Relaxed structures from a DFT study of P on Te's site in free-standing monolayer 2H-WTe2

They can include metastable forms and reference structures, such as a clean host or a free molecule. Learned potentials proposed many of the starting structures, and made any amorphous part.

A slab (PTe71W36, charge +2, net moment 1 μB), relaxed in r2SCAN+rVV10:
108
Lattice="21.2283 0 0 -10.6142 18.3843 0 0 0 20" pbc="T T F"
Te -0.001 2.044 8.112
Te 3.55 2.036 8.237
Te 17.678 2.036 8.237
Te -1.77 5.121 8.239
Te 1.769 5.122 8.239
Te -8.833 17.356 8.238
Te 8.832 17.356 8.24
Te 7.081 2.041 8.273
Te 10.614 2.044 8.283
Te 14.147 2.041 8.274
Te 5.308 5.107 8.269
Te 8.846 5.108 8.282
Te 12.383 5.107 8.282
Te 15.92 5.107 8.269
Te -3.539 8.177 8.273
Te 0 8.186 8.258
Te 3.539 8.177 8.271
Te 7.077 8.171 8.282
Te 10.614 8.171 8.287
Te 14.151 8.171 8.283
Te -5.309 11.234 8.284
Te -1.77 11.239 8.277
Te 1.769 11.239 8.277
Te 5.308 11.235 8.283
Te 8.845 11.235 8.282
Te 12.383 11.234 8.283
Te -7.072 14.295 8.27
Te -3.536 14.297 8.279
Te 0 14.299 8.28
Te 3.535 14.297 8.278
Te 7.071 14.295 8.27
Te 10.614 14.299 8.272
Te -5.296 17.356 8.26
Te -1.766 17.362 8.276
Te 1.765 17.362 8.276
Te 5.294 17.356 8.26
W 3.54 0 10.046
W 17.686 0 10.047
W 0 0.054 10.008
W -1.725 3.037 10.008
W 1.724 3.037 10.008
W -0.001 6.134 10.046
W 10.614 -0.001 10.082
W 5.298 3.059 10.063
W 8.841 3.065 10.083
W 12.386 3.065 10.083
W 15.931 3.059 10.063
W -3.531 6.124 10.063
W 3.531 6.125 10.063
W 7.072 6.125 10.081
W 10.614 6.126 10.087
W 14.157 6.125 10.081
W -5.305 9.189 10.083
W -1.765 9.191 10.074
W 1.765 9.19 10.074
W 5.304 9.188 10.083
W 8.843 9.194 10.087
W 12.385 9.194 10.087
W -7.079 12.263 10.083
W -3.538 12.256 10.083
W -0.001 12.255 10.081
W 3.537 12.256 10.082
W 7.078 12.263 10.083
W 10.614 12.259 10.081
W -8.841 15.329 10.063
W -5.31 15.322 10.074
W -1.769 15.322 10.081
W 1.768 15.322 10.081
W 5.309 15.322 10.074
W 8.84 15.329 10.063
W -3.54 18.382 10.074
W 3.539 18.382 10.074
P 0 2.044 11.323
Te 3.489 2.041 11.839
Te 17.739 2.041 11.84
Te -1.744 5.066 11.838
Te 1.743 5.066 11.837
Te -8.868 17.406 11.839
Te 8.867 17.406 11.838
Te 7.061 2.041 11.876
Te 10.614 2.043 11.884
Te 14.167 2.041 11.876
Te 5.291 5.098 11.871
Te 8.839 5.105 11.887
Te 12.388 5.105 11.887
Te 15.937 5.097 11.872
Te -3.529 8.159 11.877
Te 0 8.157 11.872
Te 3.529 8.159 11.877
Te 7.071 8.167 11.886
Te 10.614 8.171 11.888
Te 14.156 8.167 11.887
Te -5.308 11.235 11.884
Te -1.769 11.23 11.883
Te 1.768 11.23 11.882
Te 5.307 11.235 11.883
Te 8.845 11.241 11.887
Te 12.382 11.241 11.887
Te -7.082 14.313 11.88
Te -3.542 14.302 11.881
Te -0.001 14.299 11.884
Te 3.541 14.302 11.881
Te 7.081 14.312 11.88
Te 10.614 14.318 11.87
Te -5.32 17.37 11.87
Te -1.774 17.365 11.883
Te 1.772 17.365 11.883
Te 5.319 17.37 11.871

A slab (PTe71W36, charge +1), relaxed in r2SCAN+rVV10:
108
Lattice="21.2283 0 0 -10.6142 18.3843 0 0 0 20" pbc="T T F"
Te 3.584 2.037 8.136
Te 17.646 2.037 8.136
Te -1.785 5.149 8.136
Te 1.786 5.149 8.136
Te -8.816 17.328 8.136
Te 8.818 17.327 8.136
Te 0.001 2.043 8.22
Te 7.097 2.044 8.201
Te 14.133 2.044 8.201
Te 8.85 5.11 8.216
Te 12.379 5.11 8.216
Te -3.547 8.188 8.201
Te 3.549 8.188 8.201
Te 7.081 8.174 8.216
Te 14.149 8.174 8.216
Te -1.768 11.242 8.21
Te 1.77 11.242 8.21
Te 8.846 11.231 8.216
Te 12.384 11.231 8.216
Te -7.065 14.282 8.201
Te -3.531 14.296 8.21
Te 3.534 14.296 8.211
Te 7.068 14.282 8.201
Te -1.762 17.361 8.21
Te 1.764 17.361 8.21
Te 10.615 2.044 8.287
Te 5.31 5.109 8.29
Te 15.919 5.109 8.29
Te 0.001 8.18 8.283
Te 10.615 8.172 8.288
Te -5.306 11.235 8.287
Te 5.309 11.235 8.287
Te 0.001 14.3 8.283
Te 10.615 14.297 8.29
Te -5.298 17.359 8.283
Te 5.3 17.359 8.283
W 7.135 0.039 10.029
W 14.096 0.039 10.029
W 3.452 0.051 9.993
W 17.778 0.051 9.992
W 5.304 2.977 10.016
W 15.926 2.978 10.016
W 1.914 3.147 9.955
W 8.797 3.094 10.038
W 12.434 3.094 10.038
W 19.316 3.148 9.955
W 0 6.028 9.992
W 10.615 6.076 10.042
W -3.46 6.169 10.016
W 3.461 6.169 10.016
W 7.13 6.16 10.037
W 14.099 6.16 10.037
W 5.308 9.135 10.039
W 15.922 9.135 10.038
W -1.83 9.224 10.029
W 1.831 9.224 10.029
W 8.799 9.22 10.043
W 12.43 9.22 10.043
W 0.001 12.202 10.036
W 10.615 12.195 10.037
W -3.488 12.285 10.037
W 3.49 12.285 10.038
W 7.127 12.285 10.039
W 14.104 12.285 10.038
W -5.31 15.252 10.029
W -1.815 15.348 10.036
W 1.817 15.348 10.036
W 5.312 15.252 10.029
W -8.77 15.368 10.016
W 8.773 15.368 10.016
W 10.615 18.218 9.955
W 0.001 18.329 10.037
P 0.001 2.043 10.812
Te 3.516 2.037 11.835
Te 10.615 2.044 11.791
Te 17.714 2.037 11.834
Te -1.751 5.09 11.835
Te 1.752 5.09 11.835
Te 5.294 5.099 11.759
Te 15.936 5.1 11.759
Te 0.001 8.148 11.752
Te 10.615 8.172 11.798
Te -5.306 11.236 11.791
Te 5.308 11.236 11.791
Te 0.001 14.3 11.791
Te 10.616 14.316 11.759
Te -8.85 17.387 11.835
Te -5.326 17.375 11.752
Te 5.328 17.376 11.752
Te 8.852 17.388 11.835
Te 7.073 2.043 11.858
Te 14.157 2.043 11.858
Te 8.844 5.107 11.864
Te 12.386 5.108 11.864
Te -3.535 8.168 11.858
Te 3.536 8.168 11.858
Te 7.076 8.17 11.864
Te 14.154 8.17 11.864
Te -1.766 11.232 11.859
Te 1.769 11.233 11.859
Te 8.847 11.238 11.864
Te 12.384 11.238 11.864
Te -7.076 14.304 11.858
Te -3.539 14.302 11.859
Te 3.541 14.302 11.859
Te 7.079 14.304 11.859
Te -1.771 17.364 11.859
Te 1.773 17.364 11.859

A slab (PTe71W36, net moment 1 μB), relaxed in r2SCAN+rVV10:
108
Lattice="21.2283 0 0 -10.6142 18.3843 0 0 0 20" pbc="T T F"
Te 0.001 2.043 8.113
Te 3.553 2.036 8.24
Te 17.677 2.036 8.241
Te -1.769 5.123 8.24
Te 1.77 5.123 8.241
Te -8.831 17.355 8.241
Te 8.833 17.355 8.241
Te 7.083 2.041 8.276
Te 10.615 2.044 8.282
Te 14.147 2.041 8.276
Te 5.308 5.107 8.269
Te 8.846 5.107 8.287
Te 12.383 5.107 8.287
Te 15.921 5.107 8.268
Te -3.539 8.177 8.276
Te 0.001 8.187 8.258
Te 3.54 8.177 8.276
Te 7.077 8.171 8.287
Te 10.615 8.171 8.286
Te 14.152 8.171 8.287
Te -5.308 11.235 8.282
Te -1.769 11.239 8.281
Te 1.771 11.239 8.282
Te 5.309 11.235 8.282
Te 8.846 11.235 8.287
Te 12.384 11.235 8.287
Te -7.071 14.295 8.275
Te -3.534 14.297 8.282
Te 0.001 14.299 8.279
Te 3.536 14.296 8.282
Te 7.072 14.295 8.276
Te 10.615 14.299 8.269
Te -5.293 17.356 8.257
Te -1.764 17.362 8.281
Te 1.766 17.362 8.282
Te 5.295 17.356 8.258
W 0.001 0.051 10.006
W -1.724 3.039 10.006
W 1.726 3.039 10.006
W 0 6.137 10.043
W -7.067 18.38 10.043
W 7.07 18.38 10.043
W 10.615 0.004 10.082
W 5.3 3.063 10.061
W 8.845 3.061 10.082
W 12.385 3.061 10.082
W 15.929 3.063 10.062
W -3.532 6.123 10.061
W 3.534 6.123 10.061
W 7.069 6.123 10.08
W 10.615 6.13 10.086
W 14.161 6.124 10.08
W -5.304 9.194 10.082
W -1.763 9.19 10.072
W 1.764 9.19 10.073
W 5.304 9.193 10.082
W 8.848 9.192 10.086
W 12.382 9.191 10.086
W -7.073 12.259 10.082
W -3.541 12.254 10.081
W 0 12.26 10.081
W 3.542 12.255 10.082
W 7.075 12.258 10.082
W 10.615 12.266 10.08
W -8.846 15.328 10.061
W -5.307 15.327 10.072
W -1.765 15.319 10.081
W 1.767 15.319 10.081
W 5.308 15.327 10.073
W 8.848 15.328 10.062
W -3.543 18.381 10.073
W 3.544 18.381 10.073
P 0.001 2.044 11.315
Te 3.492 2.04 11.831
Te 17.738 2.04 11.831
Te -1.742 5.068 11.831
Te 1.743 5.068 11.83
Te -8.865 17.406 11.831
Te 8.867 17.406 11.831
Te 7.062 2.041 11.87
Te 10.615 2.043 11.883
Te 14.168 2.041 11.87
Te 5.291 5.097 11.87
Te 8.84 5.105 11.88
Te 12.389 5.105 11.88
Te 15.939 5.098 11.87
Te -3.528 8.159 11.87
Te 0 8.158 11.868
Te 3.53 8.159 11.871
Te 7.072 8.167 11.879
Te 10.615 8.171 11.887
Te 14.158 8.167 11.88
Te -5.307 11.235 11.883
Te -1.768 11.231 11.876
Te 1.769 11.231 11.876
Te 5.308 11.235 11.883
Te 8.847 11.241 11.88
Te 12.383 11.241 11.879
Te -7.081 14.313 11.87
Te -3.541 14.302 11.875
Te 0.001 14.299 11.883
Te 3.543 14.302 11.876
Te 7.083 14.313 11.871
Te 10.615 14.319 11.869
Te -5.318 17.37 11.868
Te -1.773 17.365 11.876
Te 1.774 17.365 11.876
Te 5.32 17.37 11.869

A slab (PTe71W36, net moment 1 μB), relaxed in r2SCAN+rVV10:
108
Lattice="21.2283 0 0 -10.6142 18.3843 0 0 0 20" pbc="T T F"
Te 0.001 2.043 8.118
Te 3.552 2.036 8.24
Te 17.678 2.036 8.24
Te -1.769 5.122 8.24
Te 1.77 5.122 8.24
Te -8.831 17.356 8.239
Te 8.833 17.356 8.239
Te 7.082 2.042 8.274
Te 10.615 2.045 8.282
Te 14.148 2.042 8.273
Te 5.308 5.108 8.27
Te 8.846 5.108 8.284
Te 12.384 5.108 8.284
Te 15.922 5.107 8.27
Te -3.538 8.177 8.274
Te 0.001 8.186 8.259
Te 3.54 8.177 8.274
Te 7.077 8.172 8.284
Te 10.615 8.172 8.286
Te 14.153 8.172 8.284
Te -5.307 11.235 8.282
Te -1.769 11.239 8.278
Te 1.771 11.239 8.278
Te 5.309 11.235 8.282
Te 8.846 11.235 8.284
Te 12.384 11.235 8.284
Te -7.071 14.296 8.273
Te -3.534 14.297 8.278
Te 0.001 14.3 8.279
Te 3.536 14.297 8.278
Te 7.073 14.296 8.274
Te 10.615 14.3 8.27
Te -5.293 17.357 8.259
Te -1.764 17.363 8.278
Te 1.766 17.363 8.278
Te 5.295 17.356 8.259
W 0.001 0.049 10.007
W -1.726 3.04 10.007
W 1.728 3.041 10.007
W 0.001 6.135 10.043
W -7.07 18.382 10.043
W 7.072 18.382 10.043
W 7.074 -0.001 10.071
W 10.615 0.002 10.079
W 14.156 -0.001 10.071
W 5.301 3.06 10.061
W 8.843 3.063 10.08
W 12.387 3.063 10.08
W 15.929 3.06 10.061
W -3.53 6.125 10.061
W 3.531 6.125 10.061
W 7.071 6.126 10.078
W 10.615 6.128 10.084
W 14.159 6.125 10.078
W -5.303 9.191 10.08
W -1.765 9.191 10.071
W 1.766 9.191 10.071
W 5.305 9.191 10.08
W 8.845 9.193 10.084
W 12.385 9.193 10.084
W -7.075 12.26 10.08
W -3.538 12.257 10.079
W 0.001 12.258 10.078
W 3.54 12.257 10.079
W 7.077 12.26 10.08
W 10.615 12.264 10.078
W -8.843 15.33 10.061
W -5.306 15.325 10.071
W -1.767 15.321 10.078
W 1.769 15.321 10.078
W 5.308 15.324 10.071
W 8.846 15.33 10.061
P 0.001 2.043 11.313
Te 3.492 2.041 11.833
Te 17.738 2.04 11.833
Te -1.742 5.068 11.833
Te 1.744 5.068 11.833
Te -8.865 17.406 11.833
Te 8.867 17.405 11.833
Te 7.062 2.042 11.87
Te 10.615 2.044 11.878
Te 14.168 2.042 11.87
Te 5.291 5.098 11.866
Te 8.841 5.105 11.879
Te 12.389 5.105 11.879
Te 15.938 5.098 11.866
Te -3.528 8.16 11.87
Te 0.001 8.158 11.865
Te 3.53 8.16 11.87
Te 7.072 8.168 11.879
Te 10.615 8.172 11.882
Te 14.158 8.168 11.879
Te -5.306 11.236 11.878
Te -1.767 11.231 11.875
Te 1.769 11.231 11.875
Te 5.308 11.236 11.878
Te 8.847 11.241 11.879
Te 12.384 11.241 11.879
Te -7.081 14.313 11.87
Te -3.54 14.303 11.875
Te 0.001 14.3 11.878
Te 3.543 14.303 11.875
Te 7.083 14.313 11.87
Te 10.615 14.319 11.866
Te -5.317 17.37 11.865
Te -1.772 17.366 11.875
Te 1.774 17.365 11.875
Te 5.319 17.37 11.865

A slab (PTe71W36, charge -1), relaxed in r2SCAN+rVV10:
108
Lattice="21.2283 0 0 -10.6142 18.3843 0 0 0 20" pbc="T T F"
Te 0 2.043 8.084
Te 3.538 2.041 8.268
Te 7.077 2.04 8.303
Te 10.615 2.043 8.305
Te 14.152 2.04 8.303
Te 17.691 2.041 8.269
Te -1.767 5.106 8.268
Te 1.767 5.107 8.268
Te 5.31 5.109 8.282
Te 8.846 5.106 8.317
Te 12.383 5.106 8.317
Te 15.919 5.108 8.282
Te -3.535 8.173 8.303
Te 0 8.18 8.273
Te 3.536 8.173 8.303
Te 7.075 8.172 8.317
Te 10.615 8.172 8.311
Te 14.154 8.172 8.317
Te -5.306 11.236 8.305
Te -1.768 11.237 8.311
Te 1.77 11.237 8.311
Te 5.308 11.235 8.305
Te 8.844 11.237 8.317
Te 12.386 11.237 8.317
Te -7.072 14.301 8.303
Te -3.534 14.298 8.311
Te 0.001 14.299 8.303
Te 3.537 14.298 8.311
Te 7.074 14.301 8.304
Te 10.615 14.298 8.282
Te -8.843 17.365 8.268
Te -5.297 17.358 8.273
Te -1.765 17.361 8.311
Te 1.768 17.362 8.312
Te 5.299 17.358 8.273
Te 8.845 17.365 8.269
W 0.001 0.123 10.015
W -1.663 3.002 10.015
W 1.663 3.003 10.015
W 10.615 0.007 10.108
W 5.296 3.076 10.08
W 8.847 3.056 10.107
W 12.382 3.056 10.107
W 15.933 3.075 10.081
W 0 6.139 10.059
W 3.542 6.112 10.08
W 7.062 6.12 10.103
W 10.614 6.135 10.113
W 14.167 6.121 10.104
W 17.686 6.113 10.08
W -5.3 9.198 10.107
W -1.753 9.183 10.096
W 1.755 9.183 10.096
W 5.301 9.198 10.107
W 8.851 9.191 10.113
W 12.379 9.19 10.113
W -7.066 12.26 10.107
W -3.542 12.253 10.107
W 0.001 12.264 10.107
W 3.545 12.253 10.108
W 7.068 12.26 10.107
W 10.615 12.274 10.104
W -5.306 15.338 10.096
W -1.761 15.316 10.107
W 1.763 15.316 10.107
W 5.308 15.338 10.097
W 8.862 15.326 10.081
W 12.369 15.326 10.08
W -7.065 18.379 10.059
W -3.552 18.376 10.096
W 3.554 18.376 10.096
W 7.066 18.379 10.06
P 0 2.044 11.515
Te 3.459 2.052 11.836
Te 17.771 2.052 11.837
Te -1.737 5.033 11.836
Te 1.737 5.033 11.837
Te -8.892 17.429 11.837
Te 8.894 17.428 11.837
Te 7.049 2.042 11.888
Te 10.614 2.043 11.911
Te 14.18 2.042 11.888
Te 5.285 5.095 11.896
Te 8.837 5.103 11.901
Te 12.392 5.103 11.9
Te 15.943 5.094 11.896
Te -3.523 8.148 11.888
Te 0 8.141 11.894
Te 3.524 8.147 11.888
Te 7.069 8.166 11.901
Te 10.615 8.172 11.916
Te 14.161 8.167 11.901
Te -5.306 11.236 11.91
Te -1.767 11.225 11.897
Te 1.769 11.225 11.897
Te 5.308 11.235 11.911
Te 8.846 11.245 11.901
Te 12.384 11.245 11.9
Te -7.087 14.324 11.888
Te -3.544 14.304 11.897
Te 0.001 14.298 11.912
Te 3.546 14.304 11.898
Te 7.09 14.324 11.888
Te 10.615 14.326 11.896
Te -5.331 17.378 11.894
Te -1.777 17.366 11.897
Te 1.778 17.367 11.897
Te 5.333 17.378 11.895

A slab (PTe71W36, charge -1), relaxed in HSE06:
108
Lattice="21.1208 0 0 -10.5604 18.2912 0 0 0 20" pbc="T T F"
Te 0.001 2.033 8.091
Te 3.518 2.029 8.269
Te 7.039 2.029 8.303
Te 10.561 2.032 8.303
Te 14.082 2.029 8.303
Te 17.603 2.03 8.268
Te -1.757 5.081 8.269
Te 1.757 5.081 8.269
Te 5.282 5.081 8.28
Te 8.8 5.078 8.315
Te 12.321 5.078 8.315
Te 15.84 5.081 8.281
Te -3.517 8.129 8.303
Te 0 8.14 8.272
Te 3.517 8.129 8.303
Te 7.039 8.129 8.315
Te 10.561 8.129 8.307
Te 14.082 8.129 8.315
Te -5.28 11.178 8.303
Te -1.76 11.18 8.31
Te 1.76 11.18 8.309
Te 5.28 11.177 8.302
Te 8.799 11.178 8.314
Te 12.322 11.178 8.315
Te -7.038 14.228 8.303
Te -3.518 14.225 8.31
Te 0 14.226 8.301
Te 3.518 14.225 8.309
Te 7.038 14.228 8.302
Te 10.561 14.223 8.279
Te -8.799 17.276 8.269
Te -5.271 17.27 8.272
Te -1.758 17.274 8.31
Te 1.758 17.273 8.309
Te 5.271 17.269 8.271
Te 8.799 17.277 8.268
W 0.001 0.119 10.013
W -1.657 2.989 10.014
W 1.657 2.99 10.014
W 10.56 0.007 10.103
W 8.803 3.039 10.102
W 12.319 3.039 10.102
W 5.267 3.061 10.078
W 15.854 3.061 10.078
W 0.001 6.11 10.058
W 3.526 6.078 10.078
W 7.025 6.087 10.099
W 10.56 6.103 10.107
W 14.096 6.088 10.099
W 17.596 6.079 10.078
W -1.745 9.136 10.093
W 1.744 9.136 10.092
W 8.806 9.142 10.107
W 12.315 9.141 10.107
W -5.274 9.151 10.102
W 5.274 9.151 10.102
W -7.031 12.196 10.102
W -3.527 12.19 10.103
W 0 12.202 10.102
W 3.527 12.19 10.103
W 7.032 12.196 10.101
W 10.56 12.211 10.099
W -1.753 15.238 10.102
W 1.753 15.238 10.102
W 8.819 15.247 10.077
W 12.303 15.246 10.077
W -5.28 15.26 10.092
W 5.28 15.26 10.091
W -7.029 18.284 10.057
W -3.536 18.282 10.092
W 3.536 18.282 10.092
W 7.029 18.285 10.056
P 0 2.033 11.523
Te 3.44 2.04 11.833
Te 17.681 2.04 11.832
Te -1.727 5.008 11.833
Te 1.728 5.008 11.833
Te -8.848 17.339 11.832
Te 8.848 17.339 11.831
Te 7.012 2.031 11.881
Te 10.561 2.032 11.904
Te 14.109 2.031 11.881
Te 5.26 5.068 11.892
Te 8.793 5.076 11.893
Te 12.329 5.076 11.893
Te 15.862 5.068 11.892
Te -3.506 8.106 11.881
Te 0 8.102 11.89
Te 3.506 8.106 11.881
Te 7.033 8.124 11.893
Te 10.56 8.129 11.909
Te 14.088 8.124 11.893
Te -5.28 11.178 11.904
Te -1.759 11.169 11.89
Te 1.759 11.169 11.89
Te 5.28 11.178 11.904
Te 8.801 11.186 11.893
Te 12.32 11.186 11.893
Te -3.527 14.232 11.89
Te 0 14.226 11.905
Te 3.528 14.231 11.89
Te 10.56 14.25 11.891
Te -7.053 14.25 11.881
Te 7.053 14.25 11.88
Te -5.305 17.289 11.89
Te -1.768 17.278 11.89
Te 1.769 17.278 11.89
Te 5.305 17.288 11.889

A slab (PTe71W36, charge -2, net moment 1 μB), relaxed in r2SCAN+rVV10:
108
Lattice="21.2283 0 0 -10.6142 18.3843 0 0 0 20" pbc="T T F"
Te 0 2.041 8.087
Te 3.536 2.041 8.275
Te 7.076 2.04 8.303
Te 10.615 2.042 8.311
Te 14.154 2.04 8.304
Te 17.694 2.041 8.275
Te -1.766 5.104 8.275
Te 1.766 5.105 8.274
Te 5.307 5.106 8.291
Te 8.845 5.104 8.323
Te 12.384 5.104 8.323
Te 15.922 5.106 8.292
Te -3.535 8.171 8.306
Te 0 8.18 8.281
Te 3.535 8.172 8.306
Te 7.075 8.172 8.32
Te 10.615 8.171 8.315
Te 14.154 8.171 8.32
Te -5.307 11.235 8.314
Te -1.768 11.236 8.316
Te 1.769 11.237 8.316
Te 5.308 11.236 8.314
Te 8.845 11.236 8.32
Te 12.385 11.235 8.319
Te -7.073 14.3 8.303
Te -3.535 14.298 8.314
Te 0.001 14.3 8.309
Te 3.538 14.299 8.314
Te 7.075 14.301 8.303
Te 10.615 14.298 8.291
Te -8.845 17.364 8.271
Te -5.298 17.358 8.282
Te -1.767 17.362 8.316
Te 1.769 17.362 8.316
Te 5.301 17.358 8.283
Te 8.847 17.364 8.272
W 0.002 0.124 10.018
W -1.658 3 10.019
W 1.659 3 10.019
W 7.063 -0.002 10.097
W 10.616 0.007 10.109
W 14.167 -0.002 10.098
W 5.299 3.068 10.083
W 8.843 3.051 10.108
W 12.387 3.052 10.108
W 15.931 3.068 10.084
W 0 6.136 10.063
W 3.537 6.115 10.083
W 7.061 6.122 10.105
W 10.615 6.134 10.113
W 14.167 6.121 10.105
W 17.692 6.114 10.084
W -5.298 9.192 10.108
W -1.757 9.181 10.098
W 1.757 9.182 10.098
W 5.299 9.193 10.108
W 8.85 9.19 10.113
W 12.379 9.19 10.113
W -7.073 12.265 10.108
W -3.541 12.257 10.109
W 0.001 12.265 10.108
W 3.542 12.257 10.109
W 7.074 12.266 10.108
W 10.615 12.27 10.105
W -5.309 15.332 10.097
W -1.763 15.316 10.108
W 1.765 15.317 10.108
W 5.312 15.332 10.098
W 8.856 15.326 10.083
W 12.375 15.326 10.082
W -7.072 18.378 10.061
W 7.074 18.379 10.062
P 0.001 2.04 11.52
Te 3.458 2.051 11.836
Te 17.772 2.051 11.837
Te -1.736 5.031 11.838
Te 1.737 5.031 11.837
Te -8.894 17.427 11.838
Te 8.896 17.427 11.838
Te 7.049 2.041 11.891
Te 10.615 2.042 11.907
Te 14.18 2.041 11.892
Te 5.284 5.093 11.891
Te 8.837 5.101 11.897
Te 12.392 5.101 11.897
Te 15.945 5.093 11.892
Te -3.523 8.147 11.89
Te 0 8.142 11.893
Te 3.523 8.147 11.889
Te 7.069 8.166 11.899
Te 10.614 8.171 11.913
Te 14.16 8.166 11.9
Te -5.308 11.235 11.904
Te -1.767 11.226 11.895
Te 1.769 11.226 11.895
Te 5.309 11.236 11.904
Te 8.847 11.244 11.899
Te 12.383 11.244 11.9
Te -7.088 14.323 11.891
Te -3.545 14.305 11.897
Te 0.001 14.3 11.909
Te 3.547 14.306 11.897
Te 7.09 14.324 11.891
Te 10.615 14.325 11.891
Te -5.332 17.377 11.889
Te -1.777 17.367 11.895
Te 1.779 17.367 11.895
Te 5.334 17.377 11.89

A slab (PTe71W36, charge -2, net moment 1 μB), relaxed in r2SCAN+rVV10:
108
Lattice="21.2283 0 0 -10.6142 18.3843 0 0 0 20" pbc="T T F"
Te -0.002 2.039 8.086
Te 3.532 2.037 8.274
Te 7.073 2.036 8.306
Te 10.612 2.039 8.308
Te 14.15 2.037 8.303
Te 17.691 2.038 8.276
Te -1.769 5.102 8.274
Te 1.763 5.101 8.276
Te 5.304 5.103 8.288
Te 8.842 5.1 8.321
Te 12.381 5.101 8.324
Te 15.919 5.103 8.288
Te -3.538 8.168 8.308
Te -0.002 8.176 8.278
Te 3.533 8.168 8.306
Te 7.072 8.167 8.322
Te 10.612 8.168 8.313
Te 14.151 8.168 8.319
Te -5.31 11.232 8.312
Te -1.771 11.233 8.315
Te 1.766 11.233 8.317
Te 5.305 11.232 8.311
Te 8.841 11.232 8.319
Te 12.382 11.232 8.321
Te -7.076 14.297 8.303
Te -3.539 14.295 8.315
Te -0.003 14.296 8.306
Te 3.533 14.295 8.313
Te 7.071 14.298 8.304
Te 10.612 14.295 8.29
Te -8.849 17.361 8.274
Te -5.303 17.355 8.28
Te -1.77 17.359 8.316
Te 1.765 17.359 8.317
Te 5.297 17.355 8.281
Te 8.843 17.361 8.271
W -0.005 0.122 10.018
W -1.66 2.997 10.018
W 1.656 2.995 10.019
W 10.611 0.006 10.108
W 8.843 3.049 10.107
W 12.382 3.047 10.107
W 5.292 3.068 10.083
W 15.927 3.068 10.083
W -0.004 6.135 10.062
W 3.537 6.11 10.083
W 7.058 6.115 10.104
W 10.61 6.133 10.113
W 14.167 6.118 10.104
W 17.687 6.109 10.083
W -5.304 9.191 10.107
W -1.757 9.178 10.097
W 1.752 9.176 10.097
W 5.296 9.192 10.107
W 8.849 9.186 10.113
W 12.376 9.184 10.113
W -7.074 12.262 10.107
W -3.544 12.251 10.108
W -0.004 12.262 10.108
W 3.541 12.253 10.108
W 7.069 12.26 10.107
W 10.61 12.269 10.104
W -5.314 15.33 10.097
W -1.765 15.313 10.107
W 1.76 15.312 10.107
W 5.306 15.331 10.097
W 8.853 15.324 10.082
W 12.371 15.321 10.082
W -7.074 18.376 10.062
W -3.556 18.376 10.097
W 3.551 18.379 10.097
W 7.07 18.374 10.061
P -0.003 2.037 11.52
Te 3.454 2.048 11.838
Te 17.769 2.048 11.835
Te -1.739 5.028 11.837
Te 1.734 5.028 11.835
Te -8.898 17.423 11.836
Te 8.892 17.424 11.839
Te 7.046 2.038 11.888
Te 10.612 2.039 11.909
Te 14.177 2.038 11.89
Te 5.281 5.09 11.894
Te 8.834 5.098 11.897
Te 12.389 5.098 11.894
Te 15.942 5.09 11.893
Te -3.526 8.144 11.886
Te -0.002 8.137 11.894
Te 3.521 8.144 11.887
Te 7.066 8.162 11.897
Te 10.612 8.167 11.914
Te 14.157 8.162 11.9
Te -5.31 11.232 11.905
Te -1.77 11.222 11.895
Te 1.765 11.222 11.893
Te 5.305 11.233 11.906
Te 8.843 11.24 11.899
Te 12.38 11.24 11.897
Te -7.091 14.319 11.891
Te -3.548 14.302 11.895
Te -0.003 14.296 11.91
Te 3.543 14.302 11.896
Te 7.086 14.32 11.889
Te 10.611 14.322 11.891
Te -5.336 17.374 11.891
Te -1.781 17.364 11.894
Te 1.775 17.364 11.893
Te 5.331 17.375 11.89
